Relaxed surfaces of K12Ga5Ge7H41 (Pm)

Miller indices refer to the conventional cell with roughly a = 8.9 Å, b = 5.5 Å, c = 21.0 Å, beta = 90.0°. A slab's termination, or an adsorbate's site, needn't be the most stable one. Unless it was free, the lattice is the bulk crystal's, which may come from another functional.

A (001) slab (5 Ga, 7 Ge, 41 H and 12 K atoms), relaxed in r2SCAN with the first 38 atoms held:
65
Lattice="5.4934 0 0 0 8.8562 0 0 0 35.938" pbc="T T F"
K 0 2.814 12.217
Ga 2.747 0.595 12.385
H 1.598 5.093 12.407
H 3.895 5.093 12.407
H 1.467 0.71 13.328
H 4.027 0.71 13.328
Ge 2.747 4.697 13.459
K 0 7.172 13.482
H 2.747 6.164 14.09
H 0 2.716 15.101
K 2.747 1.755 15.692
Ge 0 4.21 15.667
H 1.151 8.247 15.884
H 4.342 8.247 15.884
H 1.151 3.853 16.734
H 4.342 3.853 16.734
K 2.747 6.192 16.941
Ge 0 8.624 16.94
H 0 7.143 17.544
H 2.747 1.768 18.541
Ge 2.747 0.275 19.119
K 0 2.72 19.085
H 1.595 5.077 19.295
H 3.899 5.077 19.295
H 1.595 0.641 20.182
H 3.898 0.641 20.182
Ge 2.747 4.71 20.356
K 0 7.154 20.392
H 2.747 6.202 20.938
H 0 2.717 21.924
K 2.747 1.77 22.526
Ge 0 4.196 22.53
H 1.151 8.268 22.793
H 4.343 8.268 22.793
H 1.149 3.817 23.587
H 4.344 3.817 23.587
K 2.747 6.114 23.758
Ge 0 8.645 23.85
H 0 2.554 7.769
H 0 5.189 8.092
H 1.302 8.067 8.74
H 4.192 8.067 8.74
K 2.747 1.479 8.805
Ga 0 3.778 8.772
Ga 0 8.184 9.637
H 1.272 3.633 9.731
H 4.221 3.633 9.731
K 2.747 5.981 9.901
H 0 0.738 10.371
H 0 6.989 10.687
H 2.747 1.858 11.429
H 2.747 8.095 11.598
H 0 7.15 24.421
H 2.747 1.827 25.315
H 2.747 8.076 25.641
K 0 2.782 26.013
H 1.473 5.203 26.19
H 4.02 5.203 26.19
Ga 2.747 0.635 26.371
Ga 2.747 5.045 27.149
K 0 7.337 27.159
H 1.444 0.749 27.266
H 4.049 0.749 27.266
H 2.747 3.628 27.814
H 2.747 6.259 28.164

A (001) slab (5 Ga, 7 Ge, 41 H and 12 K atoms), relaxed in r2SCAN with the first 39 atoms held:
65
Lattice="5.4934 0 0 0 8.8562 0 0 0 35.9452" pbc="T T F"
Ge 0 4.21 12.047
K 2.747 1.755 12.073
H 1.151 8.247 12.264
H 4.342 8.247 12.264
H 1.151 3.853 13.114
H 4.342 3.853 13.114
K 2.747 6.192 13.321
Ge 0 8.624 13.321
H 0 7.143 13.924
H 2.747 1.768 14.921
Ge 2.747 0.275 15.499
K 0 2.72 15.465
H 1.595 5.077 15.676
H 3.899 5.077 15.676
H 1.595 0.641 16.563
H 3.898 0.641 16.563
Ge 2.747 4.71 16.736
K 0 7.154 16.773
H 2.747 6.202 17.318
H 0 2.717 18.305
K 2.747 1.77 18.906
Ge 0 4.196 18.91
H 1.151 8.268 19.173
H 4.343 8.268 19.173
H 1.149 3.817 19.967
H 4.344 3.817 19.967
K 2.747 6.114 20.138
Ge 0 8.645 20.23
H 0 7.158 20.819
H 2.747 1.821 21.646
H 2.747 8.057 22.021
K 0 2.804 22.397
H 1.468 5.188 22.562
H 4.026 5.188 22.562
Ga 2.747 0.63 22.69
Ga 2.747 5.038 23.501
H 1.468 0.78 23.625
H 4.026 0.78 23.625
K 0 7.307 23.692
H 2.747 1.899 7.73
H 2.747 8.112 7.936
Ga 2.747 0.63 8.682
K 0 2.882 8.739
H 1.595 5.107 8.804
H 3.899 5.107 8.804
H 1.474 0.745 9.647
H 4.02 0.745 9.647
Ge 2.747 4.716 9.846
K 0 7.175 9.859
H 2.747 6.175 10.494
H 0 2.71 11.491
H 2.747 3.639 24.215
H 2.747 6.26 24.505
H 0 2.66 25.241
H 0 5.263 25.569
K 2.747 1.625 26.1
H 1.274 8.114 26.217
H 4.22 8.114 26.217
Ga 0 3.849 26.29
K 2.747 5.988 27.148
H 1.299 3.732 27.193
H 4.194 3.732 27.193
Ga 0 8.268 27.171
H 0 0.832 27.835
H 0 7.059 28.192

A (210) slab (15 Ga, 21 Ge, 123 H and 36 K atoms), relaxed in r2SCAN with the first 70 atoms held:
195
Lattice="14.1118 0 0 0.0489 21.049 0 0 0 25.4892" pbc="T T F"
H 11.886 14.688 10.814
H 4.811 16.921 10.784
H 1.637 11.138 11.24
H 8.688 13.303 11.228
H 1.696 18.179 11.293
H 10.667 11.68 11.649
H 3.629 19.876 11.647
H 10.499 4.794 11.663
H 3.437 5.681 11.654
H 3.624 12.744 11.662
H 10.555 18.955 11.698
Ge 2.311 4.619 12.095
Ge 9.371 5.856 12.097
Ge 9.412 20.008 12.107
H 5.969 14.33 12.228
H 0.545 15.31 12.21
H 7.619 16.308 12.235
H 13.006 17.286 12.196
H 5.981 0.602 12.283
H 13.037 3.045 12.276
K 5.984 4.586 12.275
K 13.043 5.893 12.276
H 5.982 7.425 12.264
H 13.046 9.939 12.267
K 6.036 11.518 12.32
Ga 9.577 12.622 12.333
K 13.104 20.032 12.31
H 0.514 1.385 12.418
H 7.592 2.235 12.442
H 0.527 8.294 12.414
H 7.567 9.088 12.395
Ga 2.534 11.811 12.35
K 13.14 12.813 12.375
K 6.092 18.767 12.368
Ga 2.561 18.936 12.364
H 8.705 4.799 13.109
H 1.644 5.686 13.1
K 3.156 15.208 13.113
Ga 13.754 16.244 13.127
K 10.216 16.446 13.115
H 8.767 18.959 13.139
K 3.249 8.029 13.249
K 10.253 9.261 13.18
Ga 6.716 15.37 13.152
H 10.333 20.642 13.247
K 3.24 1.196 13.257
K 10.301 2.444 13.261
H 3.248 4.044 13.259
H 10.307 6.442 13.257
H 3.281 10.769 13.281
H 8.675 11.685 13.255
H 1.632 12.749 13.268
H 10.327 13.662 13.26
H 3.338 17.953 13.331
H 1.636 19.88 13.254
Ge 6.919 1.171 13.445
Ge 13.966 2.445 13.43
Ge 6.91 8.034 13.414
Ge 13.979 9.354 13.427
H 5.778 9.092 13.837
H 12.663 15.315 13.817
H 5.63 16.313 13.837
H 12.833 1.389 13.863
H 5.799 2.239 13.887
H 12.847 8.298 13.858
H 0.534 16.931 14.231
H 7.609 14.698 14.262
H 11.471 11.148 14.687
H 4.411 13.313 14.675
H 11.531 18.189 14.741
H 5.764 11.314 7.701
H 12.812 12.975 7.655
H 5.782 18.592 7.658
H 0.844 11.517 8.134
H 7.89 12.826 8.092
H 7.93 20.052 8.123
H 0.767 4.742 8.259
H 7.821 5.704 8.253
H 0.821 18.924 8.261
Ge 6.671 4.631 8.593
Ge 13.734 5.82 8.594
Ge 13.773 19.981 8.611
Ga 6.815 11.846 8.738
Ga 13.875 12.529 8.717
Ga 6.855 19.036 8.71
H 10.126 0.787 8.795
H 3.064 2.839 8.79
H 10.11 7.609 8.773
H 3.045 9.717 8.79
H 10.192 14.449 8.811
H 4.855 15.217 8.79
H 11.927 16.394 8.821
H 3.116 17.159 8.784
K 10.356 4.81 8.939
K 3.298 5.64 8.939
H 11.723 9.262 8.906
K 10.39 11.761 8.946
H 4.698 1.211 8.963
H 11.775 2.394 8.999
H 4.677 8.092 8.96
K 3.36 12.578 8.992
K 10.43 18.979 8.958
K 3.373 19.813 8.979
H 7.666 17.824 9.345
H 0.56 13.741 9.371
H 7.626 10.691 9.476
H 7.601 3.978 9.735
H 13.104 4.832 9.701
H 6.046 5.63 9.695
H 0.555 6.478 9.733
K 0.326 9.235 9.736
K 7.436 15.154 9.694
Ga 11.02 15.444 9.714
Ga 3.945 16.158 9.685
K 0.398 16.477 9.683
H 13.178 18.977 9.725
H 0.592 20.662 9.735
K 7.441 1.207 9.834
K 0.392 2.411 9.827
K 7.448 8.02 9.824
Ge 11.11 1.288 9.943
Ge 4.053 2.311 9.923
Ge 11.1 8.166 9.889
Ge 4.044 9.201 9.92
H 13.112 11.744 9.889
H 6.046 12.687 9.861
H 6.106 19.806 9.897
H 9.992 9.194 10.429
H 2.877 15.221 10.415
H 9.955 16.392 10.439
H 2.95 1.281 10.472
H 10.014 2.331 10.489
H 2.943 8.174 10.479
H 13.284 5.786 15.045
H 6.342 11.608 15.042
H 13.427 19.95 15.036
H 6.256 4.696 15.056
H 13.417 12.821 15.072
H 6.298 18.85 15.096
Ge 12.201 4.738 15.604
Ge 5.159 5.735 15.604
H 10.244 15.318 15.583
H 3.18 16.248 15.621
Ge 5.185 19.878 15.624
K 1.76 4.611 15.704
K 8.809 5.873 15.699
K 1.741 11.488 15.733
K 8.849 20.028 15.707
H 10.178 1.414 15.801
H 3.127 2.186 15.829
H 8.649 3.095 15.839
H 1.596 7.387 15.802
H 10.2 8.319 15.777
H 3.138 9.054 15.818
H 8.653 9.984 15.81
Ga 12.341 11.888 15.799
Ga 5.273 12.553 15.77
K 8.863 12.815 15.8
K 1.842 18.764 15.826
Ga 12.379 19.01 15.8
H 1.582 0.519 15.872
H 8.665 17.317 15.953
H 1.631 14.24 16.117
H 11.533 5.843 16.548
K 5.877 9.085 16.539
K 12.938 15.394 16.501
K 5.89 16.239 16.534
K 12.936 1.413 16.567
K 5.9 2.198 16.606
H 4.501 4.63 16.554
K 12.969 8.233 16.595
H 4.564 18.784 16.611
H 13.198 4.25 16.748
H 6.147 6.247 16.746
H 13.159 10.883 16.704
H 4.361 11.597 16.652
H 11.439 12.841 16.688
H 6.102 13.54 16.682
Ga 9.469 16.161 16.699
H 13.231 18.073 16.745
H 11.452 19.975 16.654
H 6.17 20.445 16.739
Ga 2.427 15.443 16.785
Ge 9.59 2.392 16.941
Ge 2.534 8.055 16.93
Ge 9.586 9.283 16.919
Ge 2.526 1.218 16.972
H 8.436 8.206 17.23
H 8.434 1.325 17.277
H 1.376 2.294 17.3
H 1.383 9.121 17.281
H 8.395 15.185 17.348
H 1.35 16.444 17.394
H 10.517 16.701 17.734
H 3.501 14.985 17.832

A (110) slab (15 Ga, 21 Ge, 123 H and 36 K atoms), relaxed in r2SCAN with the first 97 atoms held:
195
Lattice="10.4216 0 0 0.0662 21.049 0 0 0 30.9529" pbc="T T F"
H 1.386 5.685 12.129
H 8.966 3.047 12.249
K 8.975 5.895 12.249
H 8.978 9.941 12.243
H 8.924 17.288 12.195
H 1.437 12.748 12.297
K 9.105 12.815 12.316
H 1.443 19.88 12.288
K 9.056 20.034 12.272
H 6.531 11.685 12.448
H 6.37 4.799 12.512
H 6.448 18.959 12.536
H 4.525 13.309 12.706
Ga 9.937 16.245 12.825
Ge 10.225 2.445 13.031
Ge 10.242 9.355 13.028
Ge 5.451 5.861 13.295
Ge 5.506 20.013 13.302
Ga 5.729 12.626 13.455
H 0.723 16.93 13.573
H 9.297 1.39 13.812
H 9.315 8.299 13.809
H 9.135 15.315 13.836
K 6.644 9.264 14.028
H 3.852 16.314 14.013
K 6.595 16.449 13.984
K 6.71 2.447 14.083
H 6.718 6.444 14.08
H 6.744 13.665 14.082
H 6.752 20.645 14.073
H 3.881 2.241 14.206
H 3.849 9.094 14.175
H 5.155 4.803 14.469
H 5.237 18.963 14.488
H 2.308 0.608 14.588
K 2.311 4.593 14.582
H 2.309 7.432 14.575
K 2.382 11.525 14.613
H 5.182 11.689 14.622
H 2.291 14.336 14.551
K 2.458 18.774 14.645
H 10.126 5.69 14.84
H 10.311 12.753 14.791
H 10.318 19.885 14.781
H 8.294 11.149 15.049
H 8.375 18.189 15.085
Ga 3.303 15.375 15.177
Ge 3.577 1.176 15.374
Ge 3.566 8.039 15.354
Ge 9.208 4.628 15.628
Ga 9.509 11.819 15.801
Ga 9.546 18.944 15.81
H 4.512 14.702 15.928
H 2.638 9.097 16.128
H 2.668 2.244 16.163
H 2.506 16.318 16.183
K 10.352 15.216 16.317
H 7.589 15.32 16.328
K 0.043 1.204 16.414
H 0.054 4.052 16.416
K 0.056 8.037 16.409
H 0.1 10.776 16.431
H 7.615 1.395 16.524
H 7.633 8.304 16.522
H 0.177 17.96 16.465
H 8.912 5.694 16.797
H 6.07 3.056 16.917
K 6.079 5.904 16.917
H 6.083 9.95 16.911
H 6.028 17.297 16.863
K 6.161 20.043 16.94
K 6.21 12.824 16.985
H 8.963 12.757 16.965
H 8.969 19.889 16.956
H 3.635 11.694 17.117
H 3.474 4.808 17.18
H 3.552 18.968 17.205
H 1.629 13.318 17.374
Ga 7.041 16.254 17.494
Ge 7.329 2.454 17.699
Ge 7.347 9.364 17.696
Ge 2.555 5.87 17.963
Ge 2.61 20.022 17.97
Ga 2.834 12.636 18.123
H 8.249 16.939 18.241
H 6.402 1.399 18.481
H 6.42 8.308 18.478
H 6.239 15.324 18.505
H 3.822 6.454 18.748
K 3.748 9.274 18.697
H 0.956 16.323 18.681
K 3.699 16.458 18.652
H 3.856 20.654 18.742
K 3.814 2.456 18.751
H 0.954 9.103 18.844
H 3.848 13.674 18.75
H 0.986 2.25 18.874
H 9.268 11.559 7.818
H 9.337 4.765 8.041
H 7.155 13.104 8.146
H 9.421 18.913 8.054
Ge 8.355 5.844 8.68
Ga 8.519 12.589 8.749
Ge 8.44 20 8.684
H 9.46 13.778 9.213
H 6.501 16.533 9.261
K 9.227 9.296 9.432
K 9.23 16.519 9.411
K 9.367 2.454 9.5
H 9.55 6.514 9.521
H 6.458 9.315 9.515
H 9.63 20.671 9.53
H 6.561 2.443 9.56
H 8.036 4.863 9.928
H 4.908 14.574 9.916
H 8.115 19.017 9.932
H 4.982 0.812 9.964
K 5.28 4.87 9.985
H 4.953 7.629 9.973
K 5.348 11.87 10.005
K 5.392 19.066 9.99
H 8.125 11.763 10.083
H 2.702 12.768 10.063
H 2.752 19.879 10.083
H 2.594 5.667 10.165
H 0.738 11.063 10.434
Ga 6.014 15.574 10.43
H 0.909 18.04 10.486
Ge 6.286 1.356 10.7
Ge 6.249 8.234 10.674
Ge 1.716 4.599 10.979
Ga 1.95 11.823 11.093
H 7.254 14.831 11.077
Ga 2.029 18.932 11.135
H 5.367 9.258 11.54
H 5.333 16.502 11.535
H 5.416 2.402 11.561
H 0.053 15.319 11.644
H 3.015 10.8 11.694
K 2.795 15.212 11.734
K 2.901 1.191 11.845
H 3.009 4.097 11.801
K 2.904 8.025 11.836
H 0.101 8.301 11.846
H 3.135 18.006 11.812
H 0.085 1.388 11.851
H 2.262 4.813 19.14
H 9.768 0.685 19.217
K 9.873 4.609 19.157
H 9.771 7.508 19.209
K 9.939 11.521 19.192
H 9.796 14.371 19.233
H 2.35 18.974 19.162
H 2.288 11.708 19.303
K 10.021 18.766 19.266
H 7.37 5.877 19.437
H 7.521 12.926 19.431
H 7.518 20.078 19.445
H 5.553 11.315 19.874
Ga 0.427 15.378 19.867
H 5.643 18.345 19.892
Ge 0.646 1.174 20.03
Ge 0.648 8.027 20.008
Ge 6.498 4.834 20.299
Ga 6.81 12.023 20.536
H 1.633 14.608 20.52
Ga 6.828 19.152 20.553
H 10.208 2.254 20.846
H 10.203 9.095 20.826
H 4.66 15.368 20.878
H 10.094 16.32 20.897
K 7.485 1.52 21.01
H 7.806 4.286 21.032
K 7.528 8.34 21.02
H 4.764 8.357 21.023
K 7.404 15.537 20.953
H 4.736 1.473 21.062
H 7.89 10.993 21.058
H 7.957 18.199 21.113
H 6.23 5.919 21.442
H 3.221 3.128 21.464
K 3.419 5.939 21.497
H 3.279 10.028 21.462
K 3.518 20.095 21.487
K 3.618 12.871 21.558
H 3.256 17.372 21.627
H 6.338 12.988 21.704
H 6.287 20.116 21.69
Ga 4.209 16.221 22.173
Ge 4.415 2.459 22.307
Ge 4.458 9.322 22.291
H 5.537 16.8 22.797
H 3.435 1.379 22.946
H 3.46 8.248 22.907
H 3.448 15.212 23.115
